Relaxed structures: I4/mmm RbAgO(110) on P63mc CdSe(10-10)

3 cells of RbAgO(110) on 4 of CdSe(10-10), with [1-1-3] along [2-42-3]; the film is strained by +0.4% and +0.0% in the plane and +0.0% along its normal. The learned potential PET-MAD placed the film on the substrate, for up to three pairs of terminations. DFT then relaxed up to 6 Å on each side of the interface, with the rest of the substrate held and the rest of the film rigid, and the same atoms of each slab alone.

The interface (36 Ag, 48 Cd, 36 O, 36 Rb and 48 Se atoms), relaxed in r2SCAN+rVV10:
204
Lattice="8.6569 7.0487 0 -8.6569 7.0487 0 0 0 56" pbc="T T F"
Se -2.165 4.154 7.299
Se 2.163 4.154 7.299
Se -2.165 11.203 7.299
Se 2.163 11.203 7.299
Cd -6.49 6.536 8.136
Cd -2.161 6.535 8.136
Cd 2.167 6.535 8.136
Cd 6.496 6.535 8.136
Cd -4.328 3.524 8.648
Cd 0 3.524 8.648
Cd 4.329 3.524 8.648
Cd 0 10.572 8.648
Se 0.001 0.805 8.767
Se -4.327 7.853 8.767
Se 0.001 7.853 8.767
Se 4.329 7.853 8.767
Se -4.329 4.354 11.201
Se -0.001 4.354 11.201
Se 4.328 4.354 11.201
Se -0.001 11.402 11.201
Cd -4.328 7.003 11.287
Cd 0.001 7.003 11.287
Cd 4.329 7.003 11.287
Cd 0.001 14.052 11.287
Cd -2.164 3.523 12.479
Cd 2.164 3.523 12.479
Se -6.493 7.919 12.479
Se -2.164 7.919 12.479
Se 2.164 7.919 12.479
Se 6.493 7.919 12.479
Cd -2.164 10.571 12.479
Cd 2.164 10.571 12.479
Se -2.164 4.394 14.978
Se 2.164 4.394 14.978
Cd -6.493 7.047 14.978
Cd -2.164 7.047 14.978
Cd 2.164 7.047 14.978
Cd 6.493 7.047 14.978
Se -2.164 11.443 14.978
Se 2.164 11.443 14.978
Se 0 0.87 16.228
Cd 0 3.523 16.228
Se -4.329 7.919 16.228
Se 0 7.919 16.228
Se 4.329 7.919 16.228
Cd -4.329 10.571 16.228
Cd 0 10.571 16.228
Cd 4.329 10.571 16.228
Se -4.329 4.394 18.727
Se 0 4.394 18.727
Se 4.328 4.394 18.727
Cd -4.329 7.047 18.727
Cd 0 7.047 18.727
Cd 4.329 7.047 18.727
Se 0 11.443 18.727
Cd 0 14.096 18.727
Cd -2.164 3.523 19.976
Cd 2.164 3.523 19.976
Se -6.493 7.919 19.976
Se -2.164 7.919 19.976
Se 2.164 7.919 19.976
Se 6.493 7.919 19.976
Cd -2.164 10.571 19.976
Cd 2.164 10.571 19.976
Se -2.164 4.394 22.476
Se 2.164 4.394 22.476
Cd -6.493 7.047 22.476
Cd -2.164 7.047 22.476
Cd 2.164 7.047 22.476
Cd 6.493 7.047 22.476
Se -2.164 11.443 22.476
Se 2.164 11.443 22.476
Se -4.328 8.155 23.409
Cd 4.329 10.417 23.572
Se -0.003 0.878 23.679
Cd 0.041 3.526 23.714
Se 0.002 7.92 23.685
Cd -0.04 10.568 23.709
Se 4.329 7.784 23.839
Cd 4.329 3.738 23.947
Cd -4.328 7.34 25.837
Se -4.324 4.541 25.994
Cd -8.638 7.056 26.175
Cd -0.02 7.051 26.185
Se 0.09 4.351 26.26
Se -0.083 11.404 26.252
Cd -2.22 3.165 26.46
Cd 4.329 6.833 26.458
Cd 2.225 10.217 26.456
Se 4.334 4.175 26.606
Se -6.393 7.567 27.367
Se -2.267 7.572 27.371
Se 2.129 7.892 27.461
Se 6.53 7.888 27.462
Cd 1.959 3.081 27.677
Cd -1.937 10.131 27.677
Rb -4.309 5.816 29.724
O 1.515 3.141 29.86
O -1.475 10.191 29.856
Rb -1.462 3.367 29.982
Rb 7.245 5.957 30.044
Rb 1.506 10.411 29.99
Rb 1.47 5.957 30.051
Ag -7.209 8.071 30.158
Ag -1.396 8.072 30.151
Ag 4.355 8.129 30.188
O 4.351 10.193 30.202
Rb -4.31 10.425 30.2
O -1.353 6.022 30.349
O 4.357 6.058 30.278
O -7.244 6.02 30.354
Ag 1.476 3.164 31.999
Ag -1.444 10.213 31.996
Ag 4.347 10.23 32.238
Ag -1.407 6.113 32.349
Ag 4.35 6.132 32.301
Ag -7.208 6.112 32.353
O -1.43 10.298 34.048
O 1.459 3.25 34.052
Ag 1.458 1.211 34.232
Ag -1.431 8.26 34.228
O 4.343 6.166 34.345
Ag 4.342 8.215 34.328
O 4.343 10.261 34.293
Rb -1.428 3.376 34.429
Rb -4.314 6.007 34.429
Rb 1.457 6.007 34.429
Rb 7.229 6.007 34.429
O -7.2 6.221 34.39
O -1.43 6.22 34.386
Rb -4.314 10.425 34.429
Rb 1.457 10.425 34.429
Rb 1.457 3.376 37.06
Rb -7.199 6.007 37.06
Rb -1.428 6.007 37.06
Rb 4.343 6.007 37.06
Rb -1.428 10.425 37.06
Rb 4.343 10.425 37.06
Ag -1.428 1.167 37.213
O -1.428 3.213 37.223
O -4.314 6.17 37.223
O 1.458 6.17 37.223
O 7.229 6.17 37.223
Ag -4.314 8.216 37.213
Ag 1.457 8.216 37.213
O -4.314 10.262 37.223
O 1.458 10.262 37.223
Ag -1.428 3.223 39.269
Ag -4.314 6.161 39.269
Ag 1.458 6.16 39.269
Ag 7.229 6.16 39.269
Ag -4.314 10.272 39.269
Ag 1.457 10.272 39.269
Ag -1.428 1.167 41.324
O -1.428 3.213 41.314
O -4.314 6.17 41.314
O 1.458 6.17 41.314
O 7.229 6.17 41.314
Ag -4.314 8.216 41.324
Ag 1.457 8.216 41.324
O -4.314 10.262 41.314
O 1.458 10.262 41.314
Rb 1.457 3.376 41.477
Rb -7.199 6.007 41.477
Rb -1.428 6.007 41.477
Rb 4.343 6.007 41.477
Rb -1.428 10.425 41.477
Rb 4.343 10.425 41.477
Rb -1.428 3.376 44.108
Rb -4.314 6.007 44.108
Rb 1.457 6.007 44.108
Rb 7.229 6.007 44.108
Rb -4.314 10.425 44.108
Rb 1.457 10.425 44.108
O 1.457 3.213 44.271
O -7.199 6.17 44.271
O -1.428 6.17 44.271
O 4.343 6.17 44.271
Ag -7.199 8.216 44.261
Ag -1.428 8.216 44.261
Ag 4.343 8.216 44.261
O -1.428 10.262 44.271
O 4.343 10.262 44.271
Ag 1.459 3.237 46.316
Ag -7.194 6.152 46.319
Ag -1.423 6.152 46.319
Ag 4.348 6.152 46.319
Ag -1.427 10.286 46.316
Ag 4.345 10.286 46.316
O 1.459 3.221 48.36
O -7.192 6.163 48.364
O -1.421 6.163 48.364
O 4.35 6.163 48.364
Ag -7.197 8.216 48.387
Ag -1.425 8.216 48.387
Ag 4.346 8.216 48.387
O -1.427 10.269 48.36
O 4.345 10.269 48.36
Rb -1.425 3.463 48.683
Rb -4.308 5.921 48.682
Rb 1.464 5.921 48.682
Rb 7.235 5.921 48.682
Rb -4.311 10.511 48.683
Rb 1.46 10.511 48.683

The strained slab of I4/mmm RbAgO(110) alone (36 Ag, 36 O and 36 Rb atoms), relaxed in r2SCAN+rVV10:
108
Lattice="8.6569 7.0487 0 -8.6569 7.0487 0 0 0 32" pbc="T T F"
Rb -1.428 3.461 6.653
Rb -4.313 5.915 6.65
Rb 1.459 5.916 6.653
Rb 7.23 5.916 6.659
Rb -4.314 10.508 6.652
Rb 1.458 10.508 6.654
O 1.456 3.209 6.9
O -7.197 6.167 6.9
O -1.427 6.167 6.9
O 4.345 6.166 6.9
Ag -7.202 8.212 6.888
Ag -1.428 8.212 6.889
Ag 4.349 8.212 6.888
O -1.428 10.258 6.902
O 4.344 10.257 6.9
Ag 1.454 3.213 8.948
Ag -7.2 6.163 8.948
Ag -1.43 6.162 8.948
Ag 4.342 6.162 8.948
Ag -1.431 10.261 8.95
Ag 4.341 10.261 8.948
O 1.452 3.21 10.995
O -7.204 6.165 10.995
O -1.433 6.165 10.994
O 4.338 6.165 10.995
Ag -7.205 8.212 11.009
Ag -1.433 8.211 11.01
Ag 4.338 8.212 11.009
O -1.433 10.258 10.996
O 4.338 10.258 10.995
Rb -1.433 3.372 11.153
Rb -4.318 6.003 11.153
Rb 1.453 6.003 11.153
Rb 7.224 6.003 11.153
Rb -4.318 10.421 11.153
Rb 1.453 10.421 11.153
Rb 1.453 3.372 13.784
Rb -7.204 6.003 13.784
Rb -1.433 6.003 13.784
Rb 4.339 6.003 13.784
Rb -1.433 10.421 13.784
Rb 4.339 10.421 13.784
O -1.433 3.209 13.947
O -4.318 6.166 13.947
O 1.453 6.166 13.947
O 7.224 6.166 13.947
Ag -4.318 8.212 13.938
Ag 1.453 8.212 13.938
Ag 7.224 8.212 13.938
O -4.318 10.258 13.947
O 1.453 10.258 13.947
Ag -1.433 3.219 15.993
Ag -4.318 6.157 15.993
Ag 1.453 6.157 15.993
Ag 7.224 6.157 15.993
Ag -4.318 10.268 15.993
Ag 1.453 10.268 15.993
O -1.433 3.209 18.039
O -4.318 6.166 18.039
O 1.453 6.166 18.039
O 7.224 6.166 18.039
Ag -4.318 8.212 18.048
Ag 1.453 8.212 18.048
Ag 7.224 8.212 18.048
O -4.318 10.258 18.039
O 1.453 10.258 18.039
Rb 1.453 3.372 18.201
Rb -7.204 6.003 18.201
Rb -1.433 6.003 18.201
Rb 4.339 6.003 18.201
Rb -1.433 10.421 18.201
Rb 4.339 10.421 18.201
Rb -1.433 3.372 20.832
Rb -4.318 6.003 20.832
Rb 1.453 6.003 20.832
Rb 7.224 6.003 20.832
Rb -4.318 10.421 20.832
Rb 1.453 10.421 20.832
O 1.453 3.209 20.995
O -7.204 6.166 20.995
O -1.433 6.166 20.995
O 4.339 6.166 20.995
Ag -7.204 8.212 20.986
Ag -1.433 8.212 20.986
Ag 4.339 8.212 20.986
O -1.433 10.258 20.995
O 4.339 10.258 20.995
Ag 1.455 3.233 23.041
Ag -7.199 6.148 23.043
Ag -1.428 6.148 23.043
Ag 4.344 6.148 23.043
Ag -1.431 10.282 23.041
Ag 4.34 10.282 23.041
O 1.455 3.217 25.084
O -7.197 6.159 25.089
O -1.425 6.159 25.089
O 4.346 6.159 25.089
Ag -7.201 8.212 25.112
Ag -1.43 8.212 25.112
Ag 4.342 8.212 25.112
O -1.431 10.265 25.084
O 4.34 10.265 25.084
Rb -1.43 3.459 25.408
Rb -4.312 5.917 25.407
Rb 1.459 5.917 25.407
Rb 7.23 5.917 25.407
Rb -4.315 10.507 25.408
Rb 1.456 10.507 25.408
